Relaxed crystal structures

SmTaO4 (C2/c), relaxed in r2SCAN:
{"group": "I2/a", "cell": {"a": 5.441, "b": 11.162, "c": 5.106, "beta": 95.45}, "sites": [["Sm", "4e", 0.25, 0.1185, 0], ["Ta", "4e", 0.25, 0.6496, 0], ["O", "8f", 0.0115, 0.7185, 0.2156], ["O", "8f", 0.9027, 0.4576, 0.2426]]}

LaNbO4 (C2/c), relaxed in r2SCAN:
{"group": "I2/a", "cell": {"a": 5.55, "b": 11.563, "c": 5.241, "beta": 93.45}, "sites": [["La", "4e", 0.25, 0.1212, 0], ["Nb", "4e", 0.25, 0.6431, 0], ["O", "8f", 0.0114, 0.7164, 0.1903], ["O", "8f", 0.8997, 0.4551, 0.2395]]}

SmTaO4 (P21/c), relaxed in r2SCAN:
{"group": "P2_1/c", "cell": {"a": 7.573, "b": 5.414, "c": 7.65, "beta": 99.19}, "sites": [["Sm", "4e", 0.1487, 0.2222, 0.3954], ["Ta", "4e", 0.3353, 0.7303, 0.19], ["O", "4e", 0.1148, 0.5124, 0.1695], ["O", "4e", 0.1705, 0.5063, 0.626], ["O", "4e", 0.3328, 0.6409, 0.9407], ["O", "4e", 0.438, 0.0944, 0.8037]]}

HfZrO4 (I41/a), relaxed in r2SCAN:
{"group": "I4_1/a", "origin": 2, "cell": {"a": 5.076, "c": 10.431}, "sites": [["Hf", "4a", 0, 0.25, 0.125], ["Zr", "4b", 0, 0.25, 0.625], ["O", "16f", 0.2485, 0.0012, 0.2232]]}

AcTaO4 (P21/c), relaxed in r2SCAN:
{"group": "P2_1/c", "cell": {"a": 7.67, "b": 5.714, "c": 8.058, "beta": 103.21}, "sites": [["Ac", "4e", 0.1688, 0.2369, 0.4085], ["Ta", "4e", 0.3279, 0.7346, 0.1902], ["O", "4e", 0.1186, 0.5217, 0.165], ["O", "4e", 0.1591, 0.5131, 0.6465], ["O", "4e", 0.3317, 0.6943, 0.9529], ["O", "4e", 0.4534, 0.0739, 0.7709]]}

ThHfO4 (P21/c), relaxed in r2SCAN:
{"group": "P2_1/c", "cell": {"a": 7.705, "b": 5.48, "c": 7.824, "beta": 96.83}, "sites": [["Th", "4e", 0.1476, 0.2283, 0.3908], ["Hf", "4e", 0.347, 0.7269, 0.1851], ["O", "4e", 0.1071, 0.5013, 0.1598], ["O", "4e", 0.1611, 0.5043, 0.6208], ["O", "4e", 0.3281, 0.6186, 0.9294], ["O", "4e", 0.4214, 0.0978, 0.8148]]}

PmTaO4 (P21/c), relaxed in r2SCAN:
{"group": "P2_1/c", "cell": {"a": 7.594, "b": 5.45, "c": 7.684, "beta": 99.56}, "sites": [["Pm", "4e", 0.1502, 0.2226, 0.3969], ["Ta", "4e", 0.335, 0.7309, 0.1914], ["O", "4e", 0.1157, 0.5133, 0.1696], ["O", "4e", 0.1699, 0.5078, 0.6278], ["O", "4e", 0.333, 0.6453, 0.9422], ["O", "4e", 0.4396, 0.0929, 0.8013]]}

ThTiO4 (P21/c), relaxed in r2SCAN:
{"group": "P2_1/c", "cell": {"a": 7.415, "b": 5.345, "c": 7.756, "beta": 100.69}, "sites": [["Th", "4e", 0.1616, 0.23, 0.4007], ["Ti", "4e", 0.3422, 0.7295, 0.1839], ["O", "4e", 0.1058, 0.5038, 0.1642], ["O", "4e", 0.1634, 0.5075, 0.6338], ["O", "4e", 0.3276, 0.6511, 0.9485], ["O", "4e", 0.4382, 0.0931, 0.7936]]}

PmTaO4 (P2/c), relaxed in r2SCAN:
{"group": "P2/c", "cell": {"a": 5.221, "b": 5.572, "c": 5.412, "beta": 96.72}, "sites": [["Pm", "2e", 0, 0.7645, 0.25], ["Ta", "2f", 0.5, 0.3111, 0.25], ["O", "4g", 0.2562, 0.0911, 0.1085], ["O", "4g", 0.2736, 0.4384, 0.4901]]}

PmTaO4 (C2/c), relaxed in r2SCAN:
{"group": "I2/a", "cell": {"a": 5.478, "b": 11.229, "c": 5.12, "beta": 95.45}, "sites": [["Pm", "4e", 0.25, 0.1184, 0], ["Ta", "4e", 0.25, 0.6501, 0], ["O", "8f", 0.0129, 0.7184, 0.2148], ["O", "8f", 0.9015, 0.4568, 0.2412]]}
